Relaxed structures: Ni(001) on LiTaO3(11−20) (lithium niobate structure)

The metal film is strained to fit the substrate, and the learned potential PET-MAD placed it. DFT then relaxed the substrate's upper half and the film's two nearest planes, with the rest of the film rigid.

The substrate's slab alone (8 Li, 24 O and 8 Ta atoms), relaxed in r2SCAN+rVV10:
40
Lattice="0.4814 5.4349 0 -7.4793 0 0 0 0 28.1853" pbc="T T F"
Li -6.221 3.917 5.5
O -5.466 0.146 5.868
O -7.205 2.365 6.185
O -0.092 4.885 6.548
Ta -6.665 0.72 7.097
O -2.742 3.482 7.128
Li -3.553 5.169 7.16
Ta -0.966 3.341 7.436
O -0.912 1.531 8.319
O -5.316 4.712 8.332
Li -4.297 3.025 8.436
O -5.748 1.802 8.541
O -0.644 4.174 9.077
O -3.409 0.478 9.152
Ta -5.335 0.293 9.916
Ta -1.669 0.529 9.919
Li -7.16 2.681 9.97
O -7.137 0.518 10.551
O -1.796 2.179 10.812
O -4.465 4.114 10.842
O -4.64 1.375 11.454
O -1.579 4.934 11.552
O -6.899 3.175 11.832
Li -0.008 0.011 12.37
Ta -5.063 2.946 12.413
Li -3.335 5.302 12.438
Ta -1.336 3.246 12.516
O -3.182 3.288 13.078
O -1.062 1.427 13.312
O -5.361 4.854 13.266
O -5.439 2.086 14.069
O -0.679 4.165 14.086
O -3.488 0.187 14.792
Ta -5.444 0.123 14.928
Ta -1.53 0.696 14.955
Li -6.688 3.08 15.244
Li -3.5 3.063 15.207
O -7.185 0.703 15.648
O -2.025 2.142 15.876
O -5.024 4.026 15.89

The substrate's slab alone (8 Li, 24 O and 8 Ta atoms), relaxed in r2SCAN+rVV10:
40
Lattice="0.4814 5.4349 0 -7.4793 0 0 0 0 28.1853" pbc="T T F"
Li -6.221 3.917 5.5
O -5.466 0.146 5.868
O -7.205 2.365 6.185
O -0.092 4.885 6.548
Ta -6.665 0.72 7.097
O -2.742 3.482 7.128
Li -3.553 5.169 7.16
Ta -0.966 3.341 7.436
O -0.912 1.531 8.319
O -5.316 4.712 8.332
Li -4.297 3.025 8.436
O -5.748 1.802 8.541
O -0.644 4.174 9.077
O -3.409 0.478 9.152
Ta -5.335 0.293 9.916
Ta -1.669 0.529 9.919
Li -7.16 2.681 9.97
O -7.137 0.518 10.551
O -1.796 2.179 10.812
O -4.467 4.167 10.91
O -4.682 1.414 11.465
O -1.635 4.931 11.518
O -6.883 3.254 11.838
Li -3.416 5.263 12.311
Li -6.911 5.401 12.387
Ta -5.092 2.931 12.514
Ta -1.356 3.245 12.47
O -3.166 3.2 13.118
O -0.908 1.451 13.286
O -5.216 4.856 13.346
O -0.74 4.259 13.993
O -5.589 2.127 14.15
O -3.374 0.661 14.922
Ta -1.408 0.734 14.926
Ta -5.326 0.122 15.025
Li -7.158 3.187 15.246
Li -3.24 2.835 15.277
O -7.146 0.234 15.699
O -1.404 2.306 15.828
O -4.431 4.095 15.952

The strained film alone (28 Ni atoms), relaxed in r2SCAN+rVV10:
28
Lattice="0.4814 5.4349 0 -7.4793 0 0 0 0 28.1853" pbc="T T F"
Ni -2.768 0.192 18.064
Ni -0.562 0.968 18.064
Ni -5.835 1.745 18.064
Ni -3.63 2.521 18.064
Ni -1.424 3.297 18.064
Ni -6.698 4.074 18.064
Ni -4.492 4.85 18.064
Ni -6.507 0.192 19.772
Ni -4.301 0.968 19.772
Ni -2.096 1.745 19.772
Ni 0.11 2.521 19.772
Ni -5.164 3.298 19.772
Ni -2.958 4.074 19.772
Ni -0.752 4.85 19.772
Ni -2.768 0.191 21.567
Ni -0.562 0.968 21.567
Ni -5.836 1.744 21.567
Ni -3.63 2.521 21.567
Ni -1.424 3.297 21.567
Ni -6.698 4.073 21.567
Ni -4.492 4.85 21.567
Ni -6.508 0.191 23.3
Ni -4.302 0.968 23.3
Ni -2.096 1.744 23.3
Ni 0.11 2.521 23.3
Ni -5.164 3.297 23.3
Ni -2.958 4.073 23.3
Ni -0.753 4.85 23.3
